Relaxed structures from a DFT study of these cases:
- Al on Si's site with added H near the interface of nitrided SiO2 on the polar faces of 4H-SiC
- Al on Si's site near the interface of nitrided SiO2 on the polar faces of 4H-SiC

They can include metastable forms and reference structures, such as a clean host or a free molecule. Learned potentials proposed many of the starting structures, and made any amorphous part.

A periodic cell (AlC83H4N13O62Si121, charge -2), relaxed in HSE06:
284
Lattice="11.0972 0 0 -0.4268 11.089 0 -0.4669 -0.38 26.8402" pbc="T T T"
C 7.991 0.693 0.556
C 2.033 2.053 0.726
C 3.289 7.282 0.702
C 0.204 7.933 0.691
C 10.132 2.93 0.818
C 6.335 6.508 0.762
N 5.008 1.367 0.942
C 1.216 5.048 0.88
N 8.376 8.775 0.904
N 5.407 9.554 0.886
N 10.546 10.959 0.913
N 7.097 3.599 0.988
N 4.196 4.274 0.99
N 9.249 5.812 1.021
N 2.451 10.238 0.956
Si 9.733 1.123 1.332
Si 5.027 7.843 1.31
Si 10.047 9.276 1.32
Si 7.105 9.995 1.279
Si 1.579 0.313 1.381
Si 6.683 1.893 1.374
Si 3.763 2.579 1.389
Si 0.768 3.323 1.449
Si 2.947 5.506 1.446
Si 8.047 7.065 1.424
Si 1.992 8.539 1.352
Si 4.141 10.747 1.388
Si 8.776 4.126 1.458
Si 5.844 4.768 1.459
Si -0.16 6.238 1.486
C 9.685 1.123 3.224
C 4.994 7.76 3.212
C 1.992 8.484 3.239
C 10.128 9.226 3.221
C 7.132 10.018 3.194
C 1.58 0.369 3.259
C 6.713 1.846 3.252
C 3.714 2.58 3.272
C 0.748 3.322 3.306
C 8.833 4.077 3.313
C 5.857 4.818 3.316
C 2.884 5.552 3.305
C -0.118 6.275 3.328
C 7.98 7.044 3.289
C 4.144 10.722 3.262
Si 6.28 0.13 3.894
Si 3.288 0.858 3.911
Si 0.302 1.593 3.906
Si 8.409 2.342 3.908
Si 5.427 3.078 3.917
Si 2.455 3.817 3.934
Si 10.549 4.549 3.943
Si 7.558 5.316 3.943
Si 4.582 6.05 3.928
Si 1.591 6.772 3.926
Si 9.692 7.524 3.924
Si 6.701 8.285 3.877
Si 3.711 8.994 3.88
Si 0.724 9.729 3.891
Si 8.841 10.476 3.863
C 6.282 0.127 5.778
C 3.292 0.861 5.791
C 0.302 1.595 5.785
C 8.412 2.34 5.787
C 5.431 3.081 5.792
C 2.447 3.819 5.805
C 10.55 4.555 5.81
C 7.56 5.309 5.813
C 4.577 6.047 5.806
C 1.589 6.772 5.802
C 9.693 7.519 5.798
C 6.698 8.268 5.77
C 3.715 8.991 5.771
C 0.731 9.726 5.775
C 8.84 10.469 5.755
Si 1.584 0.361 6.427
Si 9.691 1.102 6.412
Si 6.707 1.85 6.428
Si 3.727 2.585 6.429
Si 0.734 3.321 6.431
Si 8.837 4.068 6.429
Si 5.853 4.809 6.439
Si 2.87 5.544 6.442
Si -0.122 6.285 6.435
Si 7.982 7.036 6.431
Si 4.997 7.771 6.427
Si 2.01 8.497 6.425
Si 10.121 9.244 6.419
Si 7.133 9.985 6.413
Si 4.148 10.719 6.418
C 1.59 0.357 8.293
C 9.686 1.101 8.272
C 6.702 1.856 8.3
C 3.731 2.59 8.291
C 0.732 3.323 8.293
C 8.835 4.073 8.292
C 5.852 4.807 8.314
C 2.869 5.538 8.314
C -0.123 6.286 8.305
C 7.985 7.031 8.309
C 4.996 7.763 8.303
C 2.01 8.49 8.294
C 10.122 9.243 8.287
C 7.133 9.979 8.287
C 4.154 10.717 8.29
Si -0.128 -0.119 8.949
Si 7.979 0.618 8.934
Si 4.993 1.355 8.947
Si 2.027 2.087 8.932
Si 10.108 2.825 8.91
Si 9.271 5.792 8.947
Si 6.276 6.534 8.949
Si 0.3 8.015 8.947
Si 8.419 8.761 8.943
Si 5.427 9.485 8.947
Si 7.139 3.58 8.952
Si 4.149 4.307 8.965
Si 1.156 5.052 8.95
Si 3.289 7.264 8.955
Si 2.45 10.208 8.951
C 10.906 -0.127 10.79
C 7.952 0.623 10.795
C 4.98 1.36 10.833
C 2.052 2.143 10.758
C 10.095 2.824 10.757
C 7.151 3.59 10.839
C 1.148 5.056 10.829
C 9.275 5.795 10.835
C 6.283 6.532 10.834
C 3.292 7.237 10.839
C 0.293 8.019 10.835
C 8.416 8.757 10.823
C 5.438 9.466 10.833
C 2.514 10.134 10.79
C 4.168 4.318 10.859
Si 0.719 3.261 11.348
Si 6.691 1.859 11.44
Si 7.994 7.042 11.433
Si 7.128 9.992 11.446
Si 4.144 10.701 11.442
Al 1.614 0.343 11.469
Si 9.685 1.111 11.453
Si 3.687 2.598 11.476
Si 8.884 4.058 11.468
Si 5.875 4.813 11.479
Si 2.86 5.528 11.48
Si -0.116 6.295 11.479
Si 4.991 7.742 11.479
Si 2.012 8.482 11.459
Si 10.121 9.289 11.455
C 0.711 3.252 13.122
C 9.599 1.128 13.257
C 6.665 1.899 13.305
C 8 7.06 13.294
C 7.104 9.987 13.328
C 4.153 10.708 13.338
C 3.674 2.632 13.399
C 8.927 4.079 13.394
C 5.913 4.833 13.388
C 2.869 5.537 13.38
C -0.125 6.327 13.4
C 4.979 7.721 13.398
C 1.997 8.438 13.351
C 10.118 9.32 13.363
C 1.72 0.227 13.458
H 0.805 0.829 13.518
Si 6.266 0.159 13.92
Si 8.431 2.335 13.889
Si 2.246 3.844 13.911
Si -0.329 4.525 13.919
Si 7.665 5.337 13.923
Si 9.674 7.618 13.931
Si 6.699 8.268 13.948
Si 3.692 8.981 13.907
Si 8.803 10.584 13.905
Si 3.333 0.876 13.997
Si 5.416 3.126 13.977
Si 4.569 5.974 14.027
Si 0.75 9.683 14.033
Si 1.589 6.724 14.06
Si 0.378 2.233 14.847
C 0.945 3.995 15.349
H 6.703 8.25 15.43
O 8.379 2.198 15.547
O 7.902 5.506 15.547
O 3.496 8.931 15.536
O 3.665 0.967 15.628
O 8.541 10.719 15.56
N 6.312 0.409 15.675
O 4.549 5.677 15.677
N 9.502 7.808 15.655
N 5.386 3.109 15.751
N 1.626 6.815 15.847
N 0.749 9.418 15.799
Si 7.939 0.752 16.149
Si 5.077 1.466 16.268
Si 2.134 8.442 16.264
H 1.075 4.166 16.419
Si 8.926 6.391 16.426
Si 5.008 4.497 16.706
Si -0.598 8.79 16.671
O 10.254 5.502 16.781
Si 0.581 6.255 17.13
O 7.922 0.86 17.743
O 6.098 5.185 17.716
O 8.134 6.883 17.727
O 0.042 7.696 17.708
O 3.923 3.934 17.83
O 2.607 8.442 17.8
O 9.816 9.713 17.822
O 4.913 1.518 17.896
Si 6.83 6.375 18.506
O 1.134 5.662 18.582
Si 3.995 2.581 18.721
O 5.872 7.663 18.73
O 0.226 0.714 18.875
O 2.507 1.996 18.946
Si 7.611 0.369 19.226
Si 9.998 10.489 19.209
Si 2.434 8.874 19.319
O 6.002 10.342 19.302
O 2.006 10.432 19.335
Si 1.695 0.765 19.551
Si 5.482 8.86 19.74
O 8.541 10.799 19.764
O 7.43 5.827 19.904
Si 0.663 6.392 19.98
O 3.896 8.836 20.006
O 7.408 1.708 20.115
O 10.124 6.22 20.108
O 1.408 7.852 20.066
O 4.6 2.769 20.21
O -0.395 9.848 20.57
Si 8.788 5.513 20.715
O 8.905 3.883 20.82
O 6.172 8.487 21.149
O 1.437 0.885 21.166
Si 7.905 2.696 21.3
O 1.169 5.69 21.369
Si 5.118 2.597 21.719
Si 0.209 10.71 21.82
O 6.535 3.372 21.864
O 5.441 1.067 22.169
O 8.554 6.091 22.202
O 7.628 10.406 22.165
O 8.628 1.838 22.476
Si 6.613 9.209 22.502
O 3.993 3.106 22.748
O 10.533 0.095 22.773
O 1.253 9.94 22.797
Si 8.971 0.342 22.994
Si 1.282 5.783 22.969
O 5.353 9.825 23.295
O 7.342 8.134 23.415
O 1.84 4.368 23.485
Si 7.729 6.584 23.475
O 2.325 6.916 23.451
Si 5.295 0.245 23.554
O 6.395 5.691 23.68
O -0.096 6.101 23.743
O 3.734 0.213 23.884
Si 3.178 3.661 24.013
Si 2.034 10.366 24.155
O 8.616 0.027 24.56
O 4.574 7.312 24.66
O 6.144 0.886 24.794
O 4.184 4.684 24.759
Si 5.283 5.862 24.829
O 8.642 6.522 24.787
Si 2.981 7.52 24.788
O 2.553 9.053 24.913
O 1.518 0.143 25.128
O 2.631 2.551 25.053
Si 10.126 6.041 25.103
O -0.05 2.163 25.229
O 8.28 2.365 25.365
Si 7.607 0.868 25.528
O 9.98 4.464 25.48
Si 1.428 1.659 25.694
Si 9.739 2.908 25.848
O 2.547 6.716 26.134
O -0.302 7.134 26.133
O 6.089 5.874 26.217
H 0.789 4.673 26.631

A periodic cell (C83H4N13O62Si122, charge -1), relaxed in r2SCAN:
284
Lattice="11.0972 0 0 -0.4268 11.089 0 -0.4669 -0.38 26.8402" pbc="T T T"
C 7.984 0.701 0.542
C 2.027 2.059 0.711
C 3.287 7.288 0.694
C 0.209 7.947 0.685
C 10.129 2.939 0.794
C 6.34 6.515 0.754
N 5.006 1.377 0.918
C 1.216 5.057 0.857
N 8.374 8.784 0.882
N 5.405 9.563 0.859
N 2.449 10.249 0.934
N 10.543 10.97 0.891
N 7.095 3.607 0.968
N 4.194 4.284 0.966
N 9.25 5.823 0.999
Si 9.729 1.134 1.31
Si 5.028 7.852 1.285
Si 1.994 8.55 1.334
Si 10.045 9.288 1.298
Si 7.102 10.004 1.258
Si 1.576 0.323 1.363
Si 6.68 1.902 1.356
Si 3.759 2.588 1.364
Si 0.764 3.333 1.427
Si 8.776 4.135 1.435
Si 5.842 4.775 1.438
Si 2.945 5.513 1.427
Si 8.048 7.075 1.405
Si 4.139 10.757 1.361
Si -0.158 6.248 1.465
C 1.578 0.378 3.245
C 9.682 1.134 3.206
C 6.71 1.855 3.242
C 4.995 7.771 3.195
C 1.993 8.495 3.225
C 10.125 9.238 3.205
C 7.127 10.028 3.181
C 4.143 10.732 3.241
C 3.714 2.591 3.254
C 0.746 3.335 3.288
C 8.832 4.087 3.298
C 5.856 4.827 3.3
C 2.884 5.561 3.289
C -0.119 6.285 3.309
C 7.979 7.054 3.274
Si 8.835 10.489 3.846
Si 6.274 0.139 3.883
Si 3.29 0.868 3.891
Si 0.297 1.606 3.885
Si 8.408 2.351 3.896
Si 5.427 3.088 3.903
Si 2.454 3.826 3.916
Si 10.548 4.562 3.928
Si 7.557 5.327 3.925
Si 4.583 6.061 3.908
Si 1.59 6.783 3.907
Si 9.691 7.534 3.905
Si 6.701 8.296 3.863
Si 3.713 9.007 3.864
Si 0.722 9.737 3.877
C 8.831 10.484 5.742
C 6.271 0.136 5.781
C 3.295 0.873 5.775
C 0.295 1.611 5.766
C 8.414 2.348 5.786
C 5.434 3.092 5.788
C 2.449 3.831 5.795
C 10.55 4.573 5.803
C 7.558 5.322 5.802
C 4.581 6.061 5.792
C 1.588 6.783 5.786
C 9.688 7.531 5.78
C 6.697 8.281 5.768
C 3.718 9.004 5.76
C 0.727 9.735 5.768
Si 1.583 0.381 6.387
Si 9.694 1.104 6.411
Si 6.708 1.856 6.422
Si 3.729 2.595 6.413
Si 0.733 3.336 6.413
Si 8.836 4.082 6.413
Si 5.853 4.822 6.424
Si 2.875 5.561 6.418
Si -0.125 6.312 6.429
Si 7.983 7.048 6.42
Si 4.996 7.785 6.419
Si 2.018 8.503 6.41
Si 10.105 9.255 6.399
Si 7.127 10 6.409
Si 4.133 10.725 6.43
C 1.594 0.418 8.234
C 9.708 1.087 8.285
C 6.706 1.858 8.31
C 3.74 2.604 8.291
C 0.736 3.351 8.292
C 8.833 4.089 8.284
C 5.851 4.819 8.311
C 2.883 5.552 8.296
C -0.123 6.343 8.3
C 7.98 7.038 8.312
C 5.004 7.773 8.31
C 2.051 8.47 8.27
C 10.062 9.248 8.256
C 7.113 9.996 8.302
C 4.108 10.718 8.321
Si 8.002 0.627 8.931
Si 4.989 1.348 8.937
Si 2.036 2.09 8.877
Si 10.097 2.823 8.866
Si 7.136 3.589 8.934
Si 4.147 4.322 8.946
Si 1.155 5.115 8.89
Si 9.287 5.816 8.93
Si 6.278 6.544 8.942
Si 3.297 7.272 8.942
Si 8.401 8.771 8.926
Si 5.401 9.504 8.943
Si 0.321 8.136 8.976
Si 2.32 10.203 8.981
Si -0.47 10.91 8.96
H 0.726 9.739 9.553
C 2.045 2.071 10.748
C 10.087 2.84 10.722
C 7.987 0.635 10.837
C 4.994 1.367 10.84
C 7.139 3.598 10.834
C 1.166 5.106 10.758
C 9.272 5.802 10.84
C 6.278 6.545 10.843
C 8.415 8.78 10.833
C -0.123 -0.081 10.873
C 4.149 4.327 10.86
C 3.283 7.27 10.862
C 0.277 8.003 10.896
C 5.416 9.486 10.852
C 2.442 10.234 10.902
Si 0.734 3.334 11.155
Si 9.705 1.151 11.447
Si 6.7 1.872 11.442
Si 8.867 4.067 11.437
Si 7.994 7.051 11.437
Si 1.59 0.394 11.512
Si 3.704 2.598 11.461
Si 5.867 4.823 11.478
Si 2.846 5.543 11.487
Si -0.12 6.273 11.497
Si 4.987 7.754 11.491
Si 1.986 8.497 11.502
Si 10.12 9.284 11.488
Si 7.122 10 11.454
Si 4.147 10.728 11.475
C 0.735 3.327 12.884
C 6.686 1.886 13.32
C 8.001 7.06 13.31
C 9.722 1.178 13.355
C 3.69 2.611 13.38
C 8.901 4.053 13.366
C 5.905 4.834 13.4
C 2.827 5.504 13.436
C 4.971 7.725 13.422
C 1.972 8.484 13.395
C 10.112 9.314 13.407
C 7.114 10.012 13.352
C 4.144 10.715 13.374
C 1.593 0.42 13.515
C -0.128 6.248 13.463
Si 0.358 1.84 13.912
Si 8.406 2.364 13.937
Si 2.214 3.737 13.896
Si -0.373 4.382 13.91
Si 7.664 5.333 13.929
Si 3.689 8.985 13.943
Si 6.259 0.162 13.956
Si 3.336 0.889 14.02
Si 5.423 3.129 13.991
Si 9.679 7.583 13.966
Si 6.701 8.266 13.976
Si 8.806 10.558 13.957
Si 4.554 5.967 14.057
Si 1.569 6.731 14.092
Si 0.719 9.746 14.082
C 0.737 3.303 15.207
H 6.714 8.257 15.459
O 8.385 2.203 15.584
O 7.95 5.455 15.551
O 3.498 8.941 15.574
O 8.556 10.744 15.599
N 6.305 0.413 15.707
O 3.64 0.974 15.651
O 4.556 5.689 15.706
N 9.509 7.775 15.685
N 5.377 3.108 15.76
N 0.74 9.431 15.84
N 1.636 6.797 15.88
Si 7.926 0.762 16.203
Si 5.062 1.469 16.301
H 0.723 3.279 16.297
Si 2.138 8.44 16.303
Si 8.988 6.32 16.44
Si 5.011 4.499 16.733
O 10.357 5.444 16.726
Si -0.619 8.775 16.711
Si 0.613 6.26 17.188
O 6.121 5.169 17.727
O 0.031 7.686 17.745
O 7.924 0.874 17.787
O 3.914 3.938 17.838
O 8.228 6.769 17.768
O 2.592 8.432 17.837
O 9.753 9.685 17.843
O 4.913 1.524 17.924
Si 6.876 6.346 18.528
O 1.164 5.658 18.618
O 5.959 7.675 18.697
O 0.292 0.646 18.826
Si 4.001 2.598 18.757
O 2.52 1.994 18.983
Si 10.012 10.472 19.223
Si 7.627 0.39 19.286
O 6.038 10.34 19.339
Si 2.473 8.857 19.372
O 2.087 10.427 19.404
Si 1.726 0.743 19.579
Si 5.542 8.835 19.748
O 9.012 -0.225 19.807
O 7.432 5.808 19.943
Si 0.683 6.38 20.029
O 3.953 8.775 20.008
O 7.408 1.739 20.149
O 10.14 6.221 20.123
O 1.436 7.839 20.108
O 4.631 2.821 20.222
O -0.376 9.807 20.563
Si 8.803 5.525 20.756
O 8.927 3.896 20.877
O 6.233 8.44 21.149
O 1.403 0.873 21.177
Si 7.919 2.711 21.351
O 1.189 5.65 21.391
Si 5.127 2.619 21.742
Si 0.205 10.673 21.831
O 6.548 3.385 21.918
O 5.435 1.073 22.148
O 8.57 6.15 22.22
O 7.588 10.426 22.162
O 8.655 1.834 22.501
Si 6.602 9.204 22.508
O 3.979 3.117 22.749
O 10.52 0.031 22.779
O 1.264 9.906 22.79
Si 8.966 0.324 23.007
Si 1.287 5.782 22.995
O 5.301 9.809 23.245
O 2.337 6.926 23.439
Si 5.277 0.24 23.529
O 1.829 4.374 23.546
Si 7.726 6.612 23.496
O 7.332 8.166 23.463
O 6.395 5.704 23.66
O -0.106 6.124 23.727
O 3.715 0.231 23.86
Si 3.18 3.66 24.036
Si 2.035 10.36 24.152
O 8.615 0.004 24.571
O 4.587 7.317 24.67
O 6.139 0.868 24.767
O 4.198 4.679 24.771
Si 5.294 5.862 24.824
O 8.633 6.532 24.81
Si 2.99 7.525 24.784
O 2.577 9.062 24.92
O 1.501 0.132 25.114
O 2.644 2.53 25.061
Si 10.124 6.047 25.096
O -0.056 2.156 25.201
O 8.269 2.362 25.34
O 9.979 4.463 25.448
Si 7.597 0.862 25.517
Si 1.42 1.651 25.681
Si 9.732 2.907 25.821
O 2.533 6.703 26.112
O -0.286 7.144 26.11
O 6.125 5.869 26.2
H 0.796 4.683 26.607

A periodic cell (C83H4N13O62Si122, charge +1), relaxed in r2SCAN:
284
Lattice="11.0972 0 0 -0.4268 11.089 0 -0.4669 -0.38 26.8402" pbc="T T T"
C 7.978 0.701 0.537
C 2.021 2.058 0.707
C 6.334 6.51 0.744
C 3.279 7.283 0.684
C 0.202 7.945 0.675
C 10.124 2.939 0.788
N 4.999 1.375 0.922
C 1.212 5.053 0.856
N 8.367 8.784 0.879
N 5.396 9.564 0.858
N 2.443 10.248 0.937
N 10.536 10.968 0.893
N 7.089 3.604 0.97
N 4.187 4.28 0.971
N 9.244 5.82 1.001
Si 7.092 10.008 1.232
Si 1.572 0.325 1.342
Si 9.721 1.138 1.289
Si 6.675 1.899 1.343
Si 5.02 7.848 1.264
Si 1.99 8.547 1.314
Si 10.038 9.286 1.271
Si 3.75 2.585 1.354
Si 0.758 3.328 1.415
Si 8.771 4.131 1.421
Si 5.835 4.773 1.427
Si 2.939 5.511 1.417
Si -0.162 6.242 1.446
Si 8.039 7.07 1.384
Si 4.132 10.756 1.35
C 1.573 0.38 3.238
C 9.678 1.138 3.2
C 6.704 1.854 3.24
C 4.987 7.769 3.19
C 1.99 8.491 3.217
C 10.116 9.236 3.208
C 7.114 10.026 3.17
C 4.134 10.73 3.244
C 3.707 2.588 3.256
C 0.741 3.331 3.288
C 8.826 4.085 3.295
C 5.848 4.824 3.297
C 2.877 5.56 3.29
C -0.121 6.279 3.304
C 7.967 7.05 3.264
Si 6.689 8.294 3.845
Si 0.733 9.741 3.829
Si 8.812 10.502 3.796
Si 6.265 0.14 3.869
Si 3.283 0.869 3.885
Si 0.294 1.605 3.874
Si 8.399 2.353 3.884
Si 5.42 3.086 3.894
Si 2.449 3.826 3.908
Si 10.542 4.555 3.916
Si 7.547 5.32 3.912
Si 4.577 6.059 3.898
Si 1.588 6.781 3.897
Si 9.678 7.51 3.857
Si 3.706 9.003 3.855
C 0.723 9.735 5.746
C 8.804 10.499 5.724
C 6.266 0.137 5.776
C 3.281 0.868 5.786
C 0.295 1.607 5.773
C 8.41 2.347 5.784
C 5.428 3.089 5.786
C 2.445 3.831 5.795
C 10.546 4.57 5.801
C 7.552 5.318 5.797
C 4.576 6.06 5.79
C 1.584 6.786 5.793
C 9.672 7.507 5.766
C 6.688 8.28 5.761
C 3.701 9.002 5.771
Si 10.066 9.245 6.088
Si 1.575 0.382 6.397
Si 9.693 1.121 6.398
Si 6.702 1.858 6.416
Si 3.725 2.598 6.411
Si 0.736 3.337 6.409
Si 8.83 4.083 6.407
Si 5.846 4.819 6.419
Si 2.876 5.557 6.415
Si -0.119 6.296 6.415
Si 7.957 7.039 6.41
Si 4.986 7.779 6.414
Si 2.008 8.498 6.42
Si 7.103 9.995 6.398
Si 4.133 10.727 6.412
H -0.253 9.439 7.58
C 1.581 0.362 8.286
C 9.695 1.104 8.281
C 6.709 1.861 8.307
C 3.737 2.603 8.291
C 0.739 3.335 8.291
C 8.829 4.09 8.28
C 5.852 4.822 8.309
C 2.881 5.562 8.296
C -0.129 6.31 8.295
C 7.99 7.045 8.301
C 4.997 7.778 8.307
C 2.002 8.509 8.328
C 7.136 9.998 8.291
C 4.141 10.726 8.311
C 10.17 9.273 8.444
Si 7.989 0.635 8.943
Si 5.001 1.367 8.946
Si 2.043 2.084 8.897
Si 10.096 2.846 8.877
Si 7.133 3.593 8.942
Si 1.171 5.088 8.9
Si 9.272 5.801 8.942
Si 6.274 6.546 8.947
Si 8.395 8.766 8.929
Si -0.103 -0.043 9.016
Si 4.149 4.327 8.954
Si 3.298 7.276 8.964
Si 0.336 7.972 9.039
Si 5.422 9.495 8.951
Si 2.436 10.236 8.97
C 10.093 2.84 10.726
C 7.998 0.638 10.838
C 5 1.368 10.84
C 2.053 2.071 10.757
C 7.145 3.6 10.835
C 1.173 5.107 10.761
C 9.282 5.803 10.842
C 6.287 6.549 10.841
C 8.435 8.786 10.821
C 5.425 9.487 10.849
C -0.097 -0.078 10.888
C 4.155 4.331 10.861
C 3.29 7.273 10.87
C 0.298 8.007 10.91
C 2.43 10.231 10.88
Si 0.74 3.335 11.171
Si 8.002 7.051 11.445
Si 1.608 0.404 11.537
Si 9.711 1.157 11.47
Si 6.706 1.877 11.455
Si 3.714 2.604 11.476
Si 8.871 4.067 11.454
Si 5.874 4.825 11.489
Si 2.854 5.542 11.504
Si -0.112 6.264 11.524
Si 4.998 7.755 11.505
Si 2.006 8.497 11.52
Si 10.132 9.285 11.504
Si 7.131 10.005 11.464
Si 4.151 10.729 11.478
C 0.741 3.33 12.894
C 6.693 1.888 13.321
C 8.009 7.065 13.307
C 7.122 10.012 13.349
C 9.732 1.179 13.36
C 3.698 2.614 13.382
C 8.909 4.054 13.372
C 5.913 4.836 13.4
C 2.834 5.506 13.439
C 4.979 7.727 13.425
C 1.982 8.489 13.395
C 10.122 9.317 13.404
C 4.148 10.715 13.366
C 1.604 0.421 13.515
C -0.119 6.251 13.467
Si 0.368 1.843 13.924
Si 2.223 3.739 13.908
Si -0.366 4.383 13.928
Si 7.67 5.337 13.938
Si 6.266 0.165 13.963
Si 3.347 0.892 14.027
Si 8.411 2.365 13.95
Si 5.432 3.133 14.006
Si 9.685 7.587 13.979
Si 6.709 8.268 13.984
Si 3.697 8.987 13.953
Si 8.812 10.559 13.967
Si 4.562 5.967 14.069
Si 1.579 6.735 14.107
Si 0.731 9.747 14.096
C 0.746 3.302 15.217
O 7.958 5.465 15.55
H 6.722 8.262 15.465
O 3.65 0.973 15.649
O 8.394 2.198 15.588
O 3.502 8.948 15.575
O 8.56 10.743 15.599
N 6.311 0.413 15.704
O 4.56 5.685 15.706
N 9.509 7.786 15.686
N 5.386 3.109 15.763
N 0.747 9.432 15.838
N 1.646 6.8 15.879
Si 7.93 0.759 16.218
Si 5.069 1.471 16.314
H 0.734 3.276 16.306
Si 2.147 8.442 16.319
Si 8.994 6.328 16.45
Si 5.019 4.501 16.748
O 10.367 5.451 16.704
Si -0.615 8.783 16.72
Si 0.62 6.259 17.194
O 6.134 5.176 17.722
O 0.038 7.688 17.738
O 7.92 0.871 17.794
O 3.918 3.935 17.837
O 8.232 6.777 17.771
O 2.604 8.423 17.843
O 9.761 9.697 17.841
O 4.918 1.526 17.927
Si 6.88 6.352 18.539
O 1.168 5.655 18.616
O 5.961 7.678 18.699
O 0.291 0.652 18.838
Si 4.003 2.598 18.768
O 2.525 1.991 18.984
Si 10.016 10.476 19.233
Si 7.625 0.387 19.301
O 6.033 10.341 19.343
Si 2.477 8.854 19.382
O 2.084 10.422 19.39
Si 1.73 0.741 19.586
O 9.01 -0.236 19.81
Si 5.542 8.835 19.756
O 7.439 5.808 19.947
Si 0.689 6.373 20.034
O 3.954 8.774 20.019
O 10.148 6.216 20.122
O 1.437 7.833 20.108
O 7.413 1.738 20.157
O 4.639 2.828 20.226
O -0.372 9.803 20.566
Si 8.81 5.523 20.76
O 8.932 3.896 20.884
O 1.419 0.86 21.187
O 6.241 8.438 21.153
Si 7.924 2.712 21.359
O 1.2 5.639 21.391
Si 5.131 2.62 21.747
Si 0.211 10.664 21.835
O 6.553 3.38 21.931
O 5.425 1.07 22.148
O 8.576 6.153 22.223
O 7.585 10.432 22.168
O 8.664 1.837 22.511
Si 6.603 9.205 22.511
O 10.527 0.027 22.784
O 3.982 3.12 22.754
O 1.263 9.891 22.8
Si 8.974 0.324 23.004
Si 1.296 5.777 22.992
O 5.298 9.804 23.249
O 2.354 6.915 23.438
Si 5.27 0.234 23.524
Si 7.725 6.617 23.491
O 7.335 8.172 23.472
O 1.825 4.37 23.561
O 6.391 5.712 23.657
O -0.097 6.132 23.724
O 3.712 0.221 23.876
Si 3.183 3.66 24.037
Si 2.032 10.349 24.157
O 8.625 0.012 24.576
O 4.588 7.318 24.714
O 6.132 0.867 24.769
O 4.196 4.678 24.784
Si 5.294 5.859 24.821
O 8.629 6.527 24.812
Si 2.989 7.519 24.785
O 2.564 9.051 24.94
O 1.5 0.123 25.128
O 2.648 2.53 25.07
Si 10.123 6.049 25.078
O -0.06 2.153 25.2
O 8.258 2.373 25.346
Si 7.592 0.869 25.496
O 9.985 4.469 25.457
Si 1.419 1.649 25.665
Si 9.729 2.911 25.804
O 2.514 6.691 26.113
O -0.292 7.143 26.11
O 6.133 5.848 26.201
H 0.792 4.676 26.606
